Relaxed structures from a DFT study of Sn(NMe2)4 adsorbed on fluorinated wurtzite ZnO(10-10), with 11.9 F per nm²

They can include metastable forms and reference structures, such as a clean host or a free molecule. Learned potentials proposed many of the starting structures, and made any amorphous part.

A slab (C8F32H24N4O48SnZn64), relaxed in r2SCAN+rVV10 with the first 72 atoms held:
181
Lattice="12.9027 0 0 0 10.3924 0 0 0 37" pbc="T T F"
F 0.228 5.084 5
F 6.679 5.086 5.002
F 0.231 10.291 5
F 6.679 10.28 5.001
F 3.348 4.795 5.56
F 9.8 4.792 5.567
F 3.35 9.99 5.565
F 9.803 9.985 5.575
Zn 5.143 0.086 6.165
Zn 11.598 0.092 6.163
Zn 5.142 5.278 6.165
Zn 11.596 5.282 6.166
Zn 1.609 5.006 6.352
Zn 8.059 5.004 6.354
Zn 1.609 10.204 6.354
Zn 8.057 10.197 6.355
O 4.894 1.881 6.752
O 11.345 1.885 6.753
O 4.891 7.072 6.755
O 11.343 7.074 6.755
F 1.657 1.815 6.924
F 8.106 1.809 6.923
F 1.655 7.01 6.924
F 8.105 7.008 6.924
Zn 6.365 2.623 7.646
Zn 12.816 2.628 7.646
O 0.067 4.546 7.565
O 6.515 4.541 7.564
Zn 6.362 7.818 7.645
Zn 12.815 7.821 7.645
O 0.065 9.74 7.562
O 6.511 9.736 7.564
Zn 3.394 2.386 7.68
Zn 9.843 2.387 7.68
Zn 3.392 7.582 7.68
Zn 9.842 7.583 7.68
F 2.96 4.326 7.984
F 9.396 4.321 7.989
F 2.952 9.521 7.987
F 9.393 9.515 7.994
Zn 0.012 5.168 9.414
Zn 6.463 5.165 9.413
Zn 0.011 10.362 9.412
Zn 6.462 10.361 9.413
O 0.015 1.943 9.505
O 6.466 1.941 9.506
O 0.015 7.141 9.506
O 6.466 7.138 9.506
O 3.229 1.921 9.574
O 9.68 1.92 9.573
O 3.228 7.118 9.574
O 9.68 7.115 9.574
Zn 3.212 5.186 9.766
Zn 9.664 5.185 9.766
Zn 3.213 10.382 9.767
Zn 9.664 10.382 9.767
Zn 1.595 2.583 10.441
Zn 4.875 2.57 10.447
Zn 8.046 2.583 10.441
Zn 11.327 2.569 10.447
Zn 1.595 7.781 10.441
Zn 4.876 7.765 10.447
Zn 8.047 7.78 10.441
Zn 11.326 7.766 10.447
O 1.552 4.545 10.519
O 4.884 4.542 10.481
O 8.002 4.544 10.52
O 11.336 4.541 10.481
O 1.551 9.742 10.519
O 4.884 9.737 10.481
O 8.002 9.741 10.52
O 11.336 9.738 10.481
Zn 11.354 0 12.341
O 4.917 1.95 12.311
O 1.602 1.958 12.307
O 8.033 1.995 12.33
Zn 11.35 5.146 12.35
Zn 4.892 5.202 12.331
O 1.58 7.122 12.298
O 11.33 7.123 12.342
O 4.899 7.171 12.336
O 8.009 7.155 12.31
Zn 7.988 0.032 12.361
O 11.357 1.975 12.371
Zn 1.535 5.16 12.392
Zn 8.014 5.19 12.37
Zn 1.565 10.39 12.379
Zn 4.883 10.371 12.351
Zn 9.673 7.858 13.004
Zn 3.248 2.598 13.071
Zn 3.216 7.787 13.08
Zn 9.687 2.55 13.16
O 3.234 4.545 13.181
O 3.222 9.733 13.227
O 9.662 9.789 13.18
O 9.679 4.518 13.252
O 6.446 4.581 13.335
O 12.9 9.72 13.289
O 6.452 9.771 13.347
Zn 6.455 2.606 13.386
O 12.868 4.491 13.375
Zn 0.031 7.767 13.377
Zn 6.469 7.8 13.406
Zn 0.073 2.513 13.473
F 9.332 7.142 14.834
F 3.487 1.825 14.864
F 3.21 6.979 14.895
F 9.426 1.717 14.992
Zn 9.758 5.188 15.028
Zn 3.394 4.961 15.076
Zn 9.799 10.12 15.109
Zn 3.352 10.237 15.109
Zn 6.325 0.082 15.194
O 0.345 1.759 15.207
O 6.515 2.004 15.232
Zn 12.877 5.159 15.217
Zn 6.28 5.299 15.17
O 0.246 7.078 15.162
Zn 12.729 10.343 15.191
O 6.446 7.214 15.268
F 1.685 4.314 15.726
F 8.072 4.594 15.866
O 11.29 9.332 15.855
F 1.656 9.617 15.927
F 8.064 9.673 15.953
O 4.858 4.532 16.104
O 4.843 9.768 16.1
O 11.199 5.383 16.209
Zn 7.954 2.587 16.435
Zn 5.007 2.671 16.529
Zn 11.438 7.5 16.451
Zn 1.558 7.634 16.451
Zn 7.922 7.672 16.52
Zn 5.018 7.939 16.591
Zn 1.372 2.282 16.718
F 3.238 2.354 17.331
F 9.608 2.935 17.379
F 9.592 7.386 17.382
F 3.234 7.59 17.355
F 0.088 3.733 17.571
H 11.681 1.245 17.72
Zn 11.014 4.268 17.718
H 12.588 10.113 17.712
F 6.545 2.534 17.783
F 0.061 7.568 17.761
F 6.501 7.724 17.852
H 2.94 4.939 18.147
C 12.386 0.628 18.285
H 1.972 10.052 18.414
N 0.74 1.366 18.523
H 1.4 5.76 18.513
C 2.303 5.333 18.952
C 1.751 0.467 19.118
H 11.9 0.3 19.211
H 2.673 1.017 19.3
H 2.852 6.151 19.431
N 11.388 4.149 19.642
H 12.317 6.065 19.639
Sn 0.41 3.088 19.729
H 3.851 3.332 19.787
N 1.972 4.33 19.949
H 10.212 2.425 19.997
H 1.403 0.019 20.053
C 11.576 5.508 20.214
H 10.629 6.055 20.174
C 10.36 3.423 20.412
H 9.408 3.957 20.357
C 3.175 3.756 20.543
H 3.724 4.541 21.077
H 12.435 0.416 21.169
H 2.918 2.974 21.26
H 11.9 5.451 21.258
H 10.653 3.335 21.462
N 0.324 2.314 21.619
C 12.523 1.112 22.002
H 11.507 1.308 22.384
H 0.99 4.136 22.424
C 0.461 3.233 22.732
H 0.169 0.594 22.802
H 12.392 3.53 23.164
H 1.039 2.764 23.541

A slab (C8F32H24N4O48SnZn64), relaxed in r2SCAN+rVV10 with the first 72 atoms held:
181
Lattice="12.9027 0 0 0 10.3924 0 0 0 37" pbc="T T F"
F 0.228 5.084 5
F 6.679 5.086 5.002
F 0.231 10.291 5
F 6.679 10.28 5.001
F 3.348 4.795 5.56
F 9.8 4.792 5.567
F 3.35 9.99 5.565
F 9.803 9.985 5.575
Zn 5.143 0.086 6.165
Zn 11.598 0.092 6.163
Zn 5.142 5.278 6.165
Zn 11.596 5.282 6.166
Zn 1.609 5.006 6.352
Zn 8.059 5.004 6.354
Zn 1.609 10.204 6.354
Zn 8.057 10.197 6.355
O 4.894 1.881 6.752
O 11.345 1.885 6.753
O 4.891 7.072 6.755
O 11.343 7.074 6.755
F 1.657 1.815 6.924
F 8.106 1.809 6.923
F 1.655 7.01 6.924
F 8.105 7.008 6.924
Zn 6.365 2.623 7.646
Zn 12.816 2.628 7.646
O 0.067 4.546 7.565
O 6.515 4.541 7.564
Zn 6.362 7.818 7.645
Zn 12.815 7.821 7.645
O 0.065 9.74 7.562
O 6.511 9.736 7.564
Zn 3.394 2.386 7.68
Zn 9.843 2.387 7.68
Zn 3.392 7.582 7.68
Zn 9.842 7.583 7.68
F 2.96 4.326 7.984
F 9.396 4.321 7.989
F 2.952 9.521 7.987
F 9.393 9.515 7.994
Zn 0.012 5.168 9.414
Zn 6.463 5.165 9.413
Zn 0.011 10.362 9.412
Zn 6.462 10.361 9.413
O 0.015 1.943 9.505
O 6.466 1.941 9.506
O 0.015 7.141 9.506
O 6.466 7.138 9.506
O 3.229 1.921 9.574
O 9.68 1.92 9.573
O 3.228 7.118 9.574
O 9.68 7.115 9.574
Zn 3.212 5.186 9.766
Zn 9.664 5.185 9.766
Zn 3.213 10.382 9.767
Zn 9.664 10.382 9.767
Zn 1.595 2.583 10.441
Zn 4.875 2.57 10.447
Zn 8.046 2.583 10.441
Zn 11.327 2.569 10.447
Zn 1.595 7.781 10.441
Zn 4.876 7.765 10.447
Zn 8.047 7.78 10.441
Zn 11.326 7.766 10.447
O 1.552 4.545 10.519
O 4.884 4.542 10.481
O 8.002 4.544 10.52
O 11.336 4.541 10.481
O 1.551 9.742 10.519
O 4.884 9.737 10.481
O 8.002 9.741 10.52
O 11.336 9.738 10.481
O 1.555 1.953 12.328
O 8.019 1.953 12.322
O 11.344 1.951 12.334
Zn 4.883 5.187 12.338
Zn 11.35 5.191 12.325
O 4.874 7.148 12.347
O 1.57 7.166 12.326
O 7.996 7.159 12.309
O 11.336 7.16 12.335
O 4.904 1.962 12.351
Zn 1.586 5.209 12.378
Zn 7.985 5.2 12.363
Zn 1.606 10.361 12.402
Zn 4.872 10.362 12.367
Zn 8.012 10.377 12.385
Zn 11.38 10.369 12.352
Zn 9.675 2.626 13.003
Zn 9.659 7.797 13.027
Zn 3.221 2.511 13.109
Zn 3.222 7.908 13.124
O 3.249 9.784 13.147
O 3.238 4.488 13.151
O 9.668 4.56 13.19
O 9.696 9.734 13.222
O 6.446 4.537 13.345
O 12.895 4.53 13.295
Zn 0.025 2.566 13.381
Zn 6.466 2.566 13.401
Zn 0.028 7.818 13.37
Zn 6.437 7.783 13.386
O 6.461 9.75 13.354
O 0.009 9.788 13.388
F 3.042 6.836 14.809
F 9.419 6.977 14.847
F 9.661 1.794 14.853
Zn 3.411 4.826 15.035
F 2.98 2.415 15.105
Zn 9.769 5.035 15.074
Zn 12.661 5.226 15.108
Zn 9.919 10.105 15.1
Zn 6.167 0.011 15.176
Zn 6.355 5.214 15.184
O 6.563 7.127 15.234
O 12.845 7.134 15.198
O 6.543 1.915 15.261
O 0.008 1.988 15.292
Zn 0.149 10.389 15.295
F 1.804 9.311 15.729
F 1.583 4.733 15.823
F 8.094 4.358 15.89
F 8.13 9.672 15.859
O 11.232 4.4 16.016
O 4.876 4.529 16.14
O 4.833 9.577 16.145
O 11.424 9.818 16.126
Zn 11.255 2.502 16.162
Zn 1.629 7.374 16.269
Zn 1.506 2.624 16.436
Zn 8.072 7.696 16.449
Zn 8.044 2.347 16.472
Zn 5.16 7.747 16.543
Zn 5.218 2.721 16.6
Zn 11.643 7.977 16.611
Zn 3.27 10.045 17.049
F 3.348 7.37 17.25
F 9.748 2.112 17.315
F 9.831 7.552 17.251
F 1.422 0.753 17.354
F 3.792 1.835 17.566
F 0.296 7.569 17.738
F 6.685 7.619 17.805
F 6.715 2.51 17.863
H 12.547 4.31 18.12
H 3.229 4.469 18.127
H 1.709 5.367 18.24
N 1.482 3.268 18.314
H 12.387 2.594 18.6
C 2.252 4.494 18.61
C 0.08 3.505 18.722
H 12.82 9.934 18.817
N 3.245 10.01 19.04
H 5.163 0.536 19.063
H 5.174 9.166 19.248
H 1.582 8.715 19.311
H 11.549 0.63 19.38
Sn 2.214 1.494 19.373
H 4.599 3.472 19.544
C 4.644 10.085 19.517
H 3.161 7.976 19.572
C 12.431 0.048 19.699
H 2.387 4.613 19.689
C 2.575 8.885 19.721
H 0.012 3.798 19.774
N 0.533 0.879 20.33
H 12.069 9.67 20.395
H 5.455 2.402 20.649
C 4.58 3.062 20.553
H 4.681 10.191 20.605
N 3.333 2.375 20.833
H 2.485 9.077 20.796
H 11.969 2.165 21.164
H 4.719 3.896 21.255
C 12.891 1.629 21.442
H 0.702 2.366 21.814
C 3.371 1.73 22.133
H 12.632 0.961 22.277
H 2.511 1.073 22.278
H 4.282 1.129 22.277
H 3.354 2.482 22.935

A slab (C8F32H24N4O48SnZn64), relaxed in r2SCAN+rVV10 with the first 72 atoms held:
181
Lattice="12.9027 0 0 0 10.3924 0 0 0 37" pbc="T T F"
F 0.228 5.084 5
F 6.679 5.086 5.002
F 0.231 10.291 5
F 6.679 10.28 5.001
F 3.348 4.795 5.56
F 9.8 4.792 5.567
F 3.35 9.99 5.565
F 9.803 9.985 5.575
Zn 5.143 0.086 6.165
Zn 11.598 0.092 6.163
Zn 5.142 5.278 6.165
Zn 11.596 5.282 6.166
Zn 1.609 5.006 6.352
Zn 8.059 5.004 6.354
Zn 1.609 10.204 6.354
Zn 8.057 10.197 6.355
O 4.894 1.881 6.752
O 11.345 1.885 6.753
O 4.891 7.072 6.755
O 11.343 7.074 6.755
F 1.657 1.815 6.924
F 8.106 1.809 6.923
F 1.655 7.01 6.924
F 8.105 7.008 6.924
Zn 6.365 2.623 7.646
Zn 12.816 2.628 7.646
O 0.067 4.546 7.565
O 6.515 4.541 7.564
Zn 6.362 7.818 7.645
Zn 12.815 7.821 7.645
O 0.065 9.74 7.562
O 6.511 9.736 7.564
Zn 3.394 2.386 7.68
Zn 9.843 2.387 7.68
Zn 3.392 7.582 7.68
Zn 9.842 7.583 7.68
F 2.96 4.326 7.984
F 9.396 4.321 7.989
F 2.952 9.521 7.987
F 9.393 9.515 7.994
Zn 0.012 5.168 9.414
Zn 6.463 5.165 9.413
Zn 0.011 10.362 9.412
Zn 6.462 10.361 9.413
O 0.015 1.943 9.505
O 6.466 1.941 9.506
O 0.015 7.141 9.506
O 6.466 7.138 9.506
O 3.229 1.921 9.574
O 9.68 1.92 9.573
O 3.228 7.118 9.574
O 9.68 7.115 9.574
Zn 3.212 5.186 9.766
Zn 9.664 5.185 9.766
Zn 3.213 10.382 9.767
Zn 9.664 10.382 9.767
Zn 1.595 2.583 10.441
Zn 4.875 2.57 10.447
Zn 8.046 2.583 10.441
Zn 11.327 2.569 10.447
Zn 1.595 7.781 10.441
Zn 4.876 7.765 10.447
Zn 8.047 7.78 10.441
Zn 11.326 7.766 10.447
O 1.552 4.545 10.519
O 4.884 4.542 10.481
O 8.002 4.544 10.52
O 11.336 4.541 10.481
O 1.551 9.742 10.519
O 4.884 9.737 10.481
O 8.002 9.741 10.52
O 11.336 9.738 10.481
O 1.548 1.93 12.303
O 11.318 1.937 12.341
O 4.883 1.966 12.347
O 7.992 1.974 12.326
Zn 11.343 5.176 12.348
O 4.934 7.148 12.321
O 1.627 7.151 12.288
O 8.044 7.16 12.316
O 11.365 7.152 12.332
Zn 4.869 10.386 12.336
Zn 11.34 10.36 12.342
Zn 8.017 0.007 12.375
Zn 1.536 5.194 12.375
Zn 4.904 5.174 12.356
Zn 8.004 5.193 12.385
Zn 1.555 10.362 12.387
Zn 3.199 2.591 13.051
Zn 9.66 2.633 13.058
Zn 3.264 7.783 13.061
Zn 9.695 7.753 13.129
O 3.209 4.532 13.186
O 9.679 4.564 13.221
O 3.221 9.726 13.244
O 9.682 9.719 13.226
O 12.891 4.526 13.321
O 6.433 9.773 13.309
Zn 0.004 2.575 13.391
Zn 6.449 2.604 13.439
O 6.451 4.574 13.375
Zn 0.053 7.723 13.382
Zn 6.502 7.801 13.388
O 12.883 9.702 13.352
F 3.017 1.73 14.852
F 9.396 1.8 14.859
F 3.485 6.984 14.886
F 9.69 6.987 14.927
Zn 3.307 4.957 15.07
Zn 9.871 5.053 15.127
O 0.467 6.96 15.072
Zn 3.373 10.163 15.144
Zn 9.788 10.185 15.081
Zn 6.242 0.007 15.159
O 0.088 1.912 15.213
Zn 12.769 5.19 15.229
Zn 6.357 5.341 15.243
O 6.546 7.258 15.238
Zn 12.779 10.383 15.166
O 6.442 1.927 15.291
F 8.105 4.434 15.824
F 8.034 9.697 15.807
F 1.655 4.328 15.929
O 11.32 4.326 16.027
O 4.835 4.53 16
F 1.613 9.697 15.958
O 4.837 9.565 16.116
O 11.233 10.121 16.247
Zn 8.014 2.477 16.409
Zn 4.787 7.645 16.423
Zn 1.575 2.353 16.463
Zn 11.518 2.492 16.544
Zn 1.375 7.681 16.521
Zn 5.087 2.766 16.607
Zn 7.464 7.934 16.861
F 3.326 2.202 17.292
F 9.702 2.195 17.333
F 3.035 7.486 17.377
F 9.381 7.847 17.472
F 6.02 6.721 17.65
Zn 11.161 8.91 17.666
F 0.136 2.27 17.799
F 6.655 2.783 17.798
F 12.843 7.957 17.795
H 6.693 0.46 17.854
H 9.163 5.16 17.907
H 8.451 0.229 17.995
C 7.492 0.058 18.483
H 10.65 5.866 18.557
N 7.249 9.013 18.686
H 5.155 9.246 18.71
C 9.736 5.336 18.828
H 10.022 4.353 19.22
H 7.112 5.112 19.339
H 7.464 0.63 19.416
H 10.02 0.666 19.416
C 5.942 8.869 19.372
H 5.738 7.825 19.592
N 10.688 9.041 19.593
N 8.975 6.045 19.844
Sn 8.79 8.052 19.795
H 11.672 0.471 20.002
C 10.661 0.057 20.054
C 7.761 5.313 20.201
H 11.677 7.244 20.156
H 5.918 9.456 20.294
H 12.633 8.715 20.362
C 11.632 8.29 20.457
H 8.042 4.348 20.642
H 7.184 5.864 20.948
H 10.313 0.12 21.091
H 7.706 0.035 21.443
H 11.315 8.351 21.504
N 8.389 8.459 21.739
C 7.803 9.682 22.233
H 9.094 6.591 22.381
H 6.802 9.521 22.663
C 8.614 7.483 22.784
H 8.426 10.127 23.025
H 7.673 7.176 23.268
H 9.264 7.894 23.572
